Relaxed surfaces of La4Si3O12 (I-43d)

Miller indices refer to the conventional cell with roughly a = 10.2 Å. A slab's termination, or an adsorbate's site, needn't be the most stable one. Unless it was free, the lattice is the bulk crystal's, which may come from another functional.

A (211) slab (24 La, 72 O and 18 Si atoms), relaxed in r2SCAN with the first 42 atoms held:
114
Lattice="8.9457 0 0 0 14.6083 0 0 0 28.2912" pbc="T T F"
O 1.642 8.715 11.966
La 5.556 9.956 12.037
La 1.083 11.956 12.037
O 6.115 13.197 11.966
O 8.862 1.97 12.218
O 4.39 5.335 12.218
La 2.716 3.652 12.614
La 7.189 3.652 12.614
O 2.32 1.184 12.819
O 6.793 6.12 12.819
O 4.624 7.863 12.771
O 0.151 14.05 12.771
Si 0.745 0.913 13.142
Si 5.218 6.391 13.142
O 7.606 8.987 13.107
O 3.133 12.926 13.107
O 3.576 10.398 13.512
O 8.049 11.515 13.512
O 5.067 0.498 13.79
O 0.594 6.806 13.79
La 2.574 8.304 14.146
La 7.047 13.608 14.146
Si 8.2 10.043 14.196
Si 3.727 11.869 14.196
O 4.39 3.154 14.27
O 8.862 4.15 14.27
O 6.793 2.241 14.649
O 2.32 5.063 14.649
O 0.829 9.9 14.592
O 5.302 12.013 14.592
Si 5.218 1.826 14.723
Si 0.745 5.478 14.723
O 0.594 1.057 14.758
O 5.067 6.248 14.758
O 7.372 9.772 15.573
O 2.899 12.141 15.573
La 2.574 0 15.878
La 7.047 7.304 15.878
O 4.624 1.411 16.183
O 0.151 5.893 16.183
La 8.538 2.652 16.254
La 4.065 4.652 16.254
O 1.751 12.314 8.114
O 7.74 9.088 8.175
O 5.099 9.228 8.208
La 7.289 4.731 8.344
O 1.401 0.389 8.376
O 6.191 6.774 8.422
O 4.856 3.952 8.643
La 8.648 11.076 8.6
La 3.904 11.094 8.681
Si 6.384 8.402 8.758
Si 2.136 13.687 8.935
O 3.752 13.625 9.198
O 6.552 1.983 9.299
O 0.129 3.41 9.341
O 0.022 5.952 9.484
O 7.424 13.607 9.513
O 1.37 10.078 9.734
La 8.66 1.017 9.77
Si 5.44 3.012 9.846
La 4.215 6.017 9.847
O 2.701 7.689 9.77
O 5.734 11.549 9.978
Si 0.762 4.657 10.177
O 2.375 4.588 10.324
O 6.481 8.387 10.429
O 6.378 4.271 10.51
Si 2.342 9.037 10.539
O 1.619 13.599 10.529
Si 6.813 12.596 10.594
O 3.626 10.029 10.76
O 8.063 11.547 10.874
O 4.501 2.383 11.036
La 4.01 14.578 11.485
La 8.503 7.275 11.57
O 0.273 4.773 11.737
O 7.371 0.252 16.545
O 2.587 9.022 16.606
La 1.05 11.011 16.662
La 5.619 11.007 16.791
O 7.573 12.271 16.782
O 5.21 8.496 17.103
O 0.796 13.504 17.172
O 1.648 1.661 17.42
O 6.195 5.596 17.375
O 3.276 6.624 17.395
Si 8.115 13.688 17.387
Si 3.634 8.202 17.505
O 6.381 3.004 17.819
O 2.419 4.106 18.076
O 8.051 7.755 18.103
O 3.292 13.989 18.118
O 3.055 11.192 18.168
La 5.537 0.836 18.277
O 8.461 4.345 18.308
Si 6.848 4.44 18.421
La 1.048 6.029 18.365
Si 2.343 2.584 18.649
O 5.262 12.478 18.662
O 0.245 10.181 18.855
Si 3.665 12.572 18.852
O 7.972 14.137 18.947
O 3.812 2.028 19.017
O 3.675 8.506 19.14
Si 8.521 8.749 19.342
La 5.853 7.202 19.369
La 1.29 14.589 19.465
O 6.359 5.053 19.837
O 1.378 2.167 19.893
O 0.886 8.028 20.014
La 2.265 10.055 20.055
O 7.196 8.821 20.25
O 2.829 12.555 20.264

A (211) slab (40 La, 120 O and 30 Si atoms), relaxed in r2SCAN with the first 42 atoms held:
190
Lattice="8.9457 0 0 0 14.6083 0 0 0 36.7253" pbc="T T F"
O 4.624 1.411 16.183
O 0.151 5.893 16.183
La 8.538 2.652 16.254
La 4.065 4.652 16.254
O 2.899 9.274 16.435
O 7.372 12.639 16.435
La 1.225 10.956 16.831
La 5.698 10.956 16.831
O 7.606 0.559 16.988
O 3.133 6.746 16.988
O 5.302 8.489 17.036
O 0.829 13.424 17.036
O 1.642 1.682 17.324
O 6.115 5.622 17.324
Si 3.727 8.217 17.359
Si 8.2 13.695 17.359
O 6.558 3.094 17.729
O 2.085 4.211 17.729
O 8.049 7.802 18.008
O 3.576 14.11 18.008
La 5.556 1 18.363
Si 2.236 2.739 18.413
Si 6.709 4.565 18.413
La 1.083 6.304 18.363
O 7.372 10.458 18.487
O 2.899 11.454 18.487
O 3.811 2.596 18.809
O 8.284 4.709 18.809
Si 8.2 9.13 18.94
O 0.829 9.545 18.866
O 5.302 12.367 18.866
Si 3.727 12.782 18.94
O 3.576 8.361 18.975
O 8.049 13.552 18.975
O 1.408 2.468 19.79
O 5.881 4.837 19.79
La 1.083 0 20.095
La 5.556 7.304 20.095
O 7.606 8.715 20.4
O 3.133 13.197 20.4
La 2.574 9.956 20.471
La 7.047 11.956 20.471
O 1.71 12.179 7.944
O 7.301 9.263 8.093
O 1.042 0.197 8.497
La 7.22 4.651 8.476
O 6.149 6.741 8.626
La 8.645 11.059 8.654
O 4.814 4.067 8.832
Si 6.381 8.328 9.031
Si 1.79 13.477 8.96
O 6.299 1.875 9.129
La 3.656 11.047 9.053
O 7.238 13.084 9.127
O 4.887 8.973 9.247
O 0.049 3.175 9.398
O 1.539 9.796 9.423
O 3.365 13.551 9.379
O 8.896 5.713 9.701
La 8.253 0.797 9.803
Si 5.367 2.953 9.897
La 4.03 6.102 9.998
Si 0.731 4.372 10.26
O 2.352 4.448 10.278
O 1.024 12.928 10.339
O 6.475 3.998 10.62
O 2.247 7.463 10.617
O 7.01 8.297 10.568
O 5.245 11.86 10.587
Si 6.727 12.542 10.56
Si 2.053 9.05 10.776
O 7.73 11.29 10.93
O 4.453 2.287 11.063
O 3.285 10.019 11.235
La 4.081 14.433 11.449
O 6.628 13.762 11.651
La 8.624 7.076 11.758
O 0.394 4.33 11.873
La 5.709 9.787 11.925
O 1.003 9.181 12.029
O 8.453 1.429 12.245
O 2.128 1.028 12.255
O 4.313 5.255 12.257
La 0.893 11.76 12.316
La 2.783 3.451 12.531
O 4.618 7.769 12.598
La 7.198 3.503 12.753
O 3.246 12.656 12.922
O 6.753 6.024 13
Si 0.746 0.798 13.089
Si 5.161 6.329 13.146
O 0.407 13.835 13.441
O 7.481 8.722 13.551
O 4.797 0.534 13.747
O 7.675 11.384 13.652
O 0.906 6.696 13.833
La 2.641 8.471 14.008
O 4.122 10.321 13.981
La 6.973 13.734 14.113
Si 3.795 11.895 14.245
O 4.707 3.229 14.252
Si 8.11 9.987 14.358
O 8.569 4.227 14.472
O 0.805 10.049 14.545
O 0.996 1.472 14.577
Si 5.234 1.762 14.712
O 6.867 1.819 14.679
O 2.202 4.6 14.774
Si 0.771 5.366 14.765
O 4.86 6.36 14.759
O 5.148 12.499 14.924
O 2.679 12.149 15.424
La 7.036 7.306 15.754
La 2.573 14.586 15.785
O 7.55 9.768 15.876
O 6.13 1.953 20.626
O 1.557 5.068 20.851
La 4.271 3.578 20.988
La 8.66 3.575 21.027
O 1.586 7.686 21.099
O 0.528 12.538 21.212
O 3.877 6.092 21.368
O 8.38 0.864 21.502
O 6.099 14.013 21.48
Si 2.274 6.299 21.62
Si 6.751 0.882 21.675
O 2.913 1.161 21.722
O 4.498 8.812 21.76
O 4.73 11.41 21.857
O 6.469 6.868 22.348
O 0.855 10.262 22.416
La 8.577 8.253 22.498
O 6.108 4.113 22.6
Si 5.177 10.04 22.582
La 3.943 13.653 22.587
O 6.81 10.099 22.677
Si 0.773 11.879 22.672
O 0.904 2.681 22.981
O 8.439 5.289 23.05
Si 2.313 1.858 23.062
Si 6.831 5.468 23.115
O 6.567 1.344 23.228
O 2.171 6.322 23.261
O 2.186 12.208 23.447
O 3.394 3.004 23.526
O 8.512 12.483 23.592
La 4.264 7.26 24.019
O 2.06 0.565 24.055
O 4.682 9.808 24.135
La 8.549 0.397 24.25
O 6.209 5.713 24.605
La 1.284 4.554 24.69
La 5.478 2.889 24.754
O 4.595 0.482 24.907
La 7.053 11.152 24.854
O 8.439 8.917 24.958
O 4.707 12.495 25.016
O 2.245 8.559 25.306
La 2.889 10.993 25.36
O 6.901 13.624 25.612
Si 5.289 13.858 25.718
O 0.866 2.214 25.806
O 3.364 5.471 25.783
Si 0.7 8.233 25.783
O 0.49 6.625 25.872
O 7.279 1.78 25.988
O 5.149 7.761 26.321
O 0.214 11.343 26.278
La 2.657 0.757 26.423
O 8.427 4.202 26.516
O 0.392 14.173 26.49
O 3.522 2.93 26.591
Si 8.52 2.607 26.729
La 7.105 6.118 26.745
O 5.565 4.415 26.936
Si 3.944 4.451 27.006
O 6.224 10.283 26.995
O 2.343 12.64 27.043
Si 0.731 12.687 27.087
O 5.025 14.231 27.281
O 0.775 8.669 27.399
La 2.891 7.248 27.547
Si 5.538 8.861 27.493
La 7.344 0.032 27.853
O 8.529 1.947 28.201
La 8.237 10.146 28.213
O 3.366 5.177 28.326
O 6.814 8.189 28.288
O 4.15 9.038 28.283
O 8.76 12.581 28.457

A (100) slab (16 La, 48 O and 12 Si atoms), relaxed in r2SCAN with the first 28 atoms held:
76
Lattice="10.3297 0 0 0 10.3297 0 0 0 25.9697" pbc="T T F"
La 7.04 1.875 11.109
La 3.289 3.289 11.109
O 7.305 5.811 11.635
O 3.025 9.684 11.635
Si 0 2.582 11.694
O 3.228 5.607 11.752
O 7.102 9.887 11.752
La 9.623 5.872 12.278
O 1.35 7.305 12.339
O 8.98 8.19 12.339
La 0.707 9.623 12.278
O 9.097 1.937 12.542
O 1.233 3.228 12.542
Si 2.582 6.456 12.985
Si 7.747 9.038 12.985
O 6.397 1.937 13.427
O 3.932 3.228 13.427
O 3.815 7.305 13.631
O 6.515 8.19 13.631
La 5.872 5.872 13.692
La 4.458 9.623 13.692
O 1.937 5.607 14.217
O 8.393 9.887 14.217
Si 5.165 2.582 14.276
O 8.19 5.811 14.335
O 2.14 9.684 14.335
La 8.454 1.875 14.86
La 1.875 3.289 14.86
La 1.419 4.505 7.531
O 1.416 2.374 7.649
O 9.568 4.294 8.037
O 1.098 6.943 8.328
O 9.06 8.61 8.486
La 0.676 0.574 8.621
O 2.895 0.06 9.064
Si 8.917 3.523 9.235
O 2.852 4.793 9.249
Si 10.243 7.699 9.172
O 8.755 1.915 9.259
O 7.405 4.073 9.573
O 5.702 6.201 9.638
La 3.111 7.023 9.814
La 7.254 8.043 9.977
O 4.902 8.877 9.963
O 9.392 6.654 10.094
O 0.751 8.782 10.085
Si 3.902 10.158 10.289
Si 6.434 5.04 10.473
O 4.718 1.196 10.733
O 9.743 3.798 10.722
O 0.75 1.391 10.876
O 5.569 3.934 11.269
O 0.404 1.231 14.701
O 5.915 3.774 15.094
O 4.578 1.367 15.248
O 9.882 3.969 15.237
Si 1.269 0.125 15.497
Si 9.067 5.337 15.681
O 5.916 6.713 15.884
O 4.228 8.84 15.875
O 10.067 6.618 16.007
La 2.089 7.451 15.993
La 8.276 8.472 16.155
O 0.537 9.293 16.332
O 2.24 1.092 16.397
O 8.017 0.372 16.721
Si 3.753 1.642 16.734
O 3.59 3.25 16.71
Si 5.078 7.795 16.798
O 8.059 5.105 16.906
La 5.841 4.591 17.348
O 3.895 6.885 17.484
O 6.263 8.551 17.642
O 4.403 0.871 17.933
O 6.581 2.791 18.321
La 6.584 0.66 18.438

A (110) slab (16 La, 48 O and 12 Si atoms), relaxed in r2SCAN with the first 40 atoms held:
76
Lattice="8.9457 0 0 -2.9819 8.4341 0 0 0 31.3655" pbc="T T F"
La 5.556 3.263 12.031
La 4.065 7.48 12.031
O 6.558 5.393 12.529
O 3.133 0.157 12.589
Si 2.236 4.744 12.944
La 1.083 1.531 13.031
O 2.085 6.361 13.087
O 3.811 4.422 13.215
O 6.115 7.785 13.442
O 6.115 0.492 13.713
Si -2.236 6.326 13.857
O 1.408 3.821 14
O -0.662 6.252 14.272
O 5.881 2.958 14.498
O -0.662 1.978 14.626
La 1.083 7.857 14.683
Si 6.709 1.581 14.77
O 2.085 0.897 15.124
O 5.881 5.872 15.185
La -0.266 4.217 15.683
La 4.207 4.217 15.683
O 6.558 0.897 16.241
O 1.408 5.872 16.181
Si 2.236 1.581 16.596
O 3.811 1.978 16.739
La 5.556 7.857 16.683
O 1.408 2.958 16.867
O 3.811 6.252 17.094
O 5.881 3.821 17.365
Si 2.236 6.326 17.509
O 1.642 0.492 17.652
O 1.642 7.785 17.924
O -0.662 4.422 18.15
La 5.556 1.531 18.335
O 6.558 6.361 18.278
Si 6.709 4.744 18.422
O 7.606 0.157 18.776
O 2.085 5.393 18.837
La 1.083 3.263 19.335
La -0.408 7.48 19.335
O 3.933 5.154 8.075
La 2.738 8.379 8.738
O 7.044 1.601 8.931
O 0.492 2.781 9.17
O 6.521 5.843 9.215
Si 4.919 5.664 9.254
La 2.564 3.64 9.437
O 4.252 7.135 9.702
Si -0.763 2.16 9.979
O 0.556 7.656 10.012
O 4.514 4.687 10.518
O 3.357 1.894 10.67
O 7.534 3.43 10.823
La -0.762 5.654 10.758
Si 3.802 0.396 11.126
O 5.448 0.52 11.052
O 8.526 1.06 11.154
O 1.612 4.401 11.451
O 6.085 4.401 19.914
Si 8.275 0.396 20.239
O 4.054 1.06 20.212
O 0.975 0.52 20.313
O 3.061 3.43 20.542
La 3.71 5.654 20.607
O 7.83 1.894 20.695
O 0.041 4.687 20.848
Si 3.71 2.16 21.387
O 5.029 7.656 21.353
O -0.221 7.135 21.663
La 7.037 3.64 21.928
Si 0.447 5.664 22.111
O 4.965 2.781 22.196
O 2.048 5.843 22.15
O 2.571 1.601 22.434
La -1.735 8.379 22.627
O -0.54 5.154 23.29

A (110) slab (24 La, 72 O and 18 Si atoms), relaxed in r2SCAN with the first 40 atoms held:
114
Lattice="8.9457 0 0 -2.9819 8.4341 0 0 0 38.6697" pbc="T T F"
La -0.266 4.217 15.683
La 4.207 4.217 15.683
O 6.558 0.897 16.241
O 1.408 5.872 16.181
Si 2.236 1.581 16.596
O 3.811 1.978 16.739
La 5.556 7.857 16.683
O 1.408 2.958 16.867
O 3.811 6.252 17.094
O 5.881 3.821 17.365
Si 2.236 6.326 17.509
O 1.642 0.492 17.652
O 1.642 7.785 17.924
O -0.662 4.422 18.15
La 5.556 1.531 18.335
O 6.558 6.361 18.278
Si 6.709 4.744 18.422
O 7.606 0.157 18.776
O 2.085 5.393 18.837
La 1.083 3.263 19.335
La -0.408 7.48 19.335
O 3.576 1.176 19.833
O 6.115 4.374 19.893
Si 8.2 0.527 20.248
La 4.065 5.748 20.335
O 8.049 2.144 20.391
O 0.829 0.205 20.519
O 3.133 3.568 20.746
O 0.151 4.709 21.017
Si 3.727 2.109 21.161
O 4.39 8.038 21.304
O 5.302 2.035 21.576
O -0.083 7.175 21.802
O 2.32 6.195 21.93
La 7.047 3.64 21.987
Si 0.745 5.798 22.074
O 5.067 5.115 22.428
O 2.899 1.655 22.489
La 1.225 0 22.987
La 5.698 0 22.987
O 3.685 5.631 8.404
O 7.279 1.24 8.848
La 2.927 7.942 8.922
O 0.342 3.039 9.266
O 6.402 5.864 9.258
La 2.515 3.564 9.469
Si 4.852 5.639 9.579
Si 8.07 2.158 9.927
O 0.643 7.566 9.904
O 4.543 4.276 10.419
O 4.299 6.924 10.458
O 7.152 3.352 10.572
La -0.799 5.473 10.632
O 2.995 1.698 10.799
Si 3.772 0.273 11.067
O 5.385 0.626 11.051
O -0.444 1.272 11.248
O 1.662 4.634 11.356
La 5.51 3.051 12.155
La 4.189 7.902 12.5
O 0.211 8.237 12.506
O 6.824 5.146 12.621
La 1.279 1.525 12.861
Si 2.171 4.757 12.914
O -2.452 7.693 12.955
O 3.531 3.883 13.277
O 2.41 6.308 13.348
O 5.656 0.916 13.779
O 1.026 3.952 13.775
Si 6.689 6.301 13.761
O 8.205 1.444 14.341
O 6.27 3.23 14.738
O 5.361 6.184 14.727
La 0.977 7.786 14.696
Si 6.675 1.658 14.823
O -0.968 6.318 14.762
O 2.087 0.951 15.102
O 0.596 5.168 23.567
Si 5.184 5.875 23.847
O 6.852 1.967 23.942
O 0.523 2.101 23.907
O 4.779 7.447 23.931
La 2.468 3.568 23.973
O 6.714 5.661 24.328
Si 8.18 2.084 24.909
O 4.165 5.133 24.891
O -0.465 8.169 24.894
O 3.901 2.091 25.322
O 2.041 8.1 25.393
O -0.961 3.476 25.714
Si 3.662 0.54 25.756
La -0.212 5.742 25.809
O 8.314 0.929 26.049
La 5.68 3.685 26.17
O 1.702 4.019 26.163
La 4.019 7.269 26.515
O 3.153 0.416 27.314
O -1.935 5.489 27.422
Si 2.281 4.49 27.603
O 3.894 4.843 27.619
O 1.504 5.915 27.87
La 0.692 1.256 28.037
O 5.661 7.569 28.098
O 5.79 2.707 28.211
O 6.034 0.059 28.25
Si 6.579 6.375 28.743
O 2.134 3.349 28.766
Si 6.343 1.422 29.091
La 1.024 7.781 29.201
O 7.892 1.647 29.412
O -1.149 7.256 29.404
La 4.418 3.725 29.748
O 5.788 5.457 29.821
O 5.176 1.414 30.265
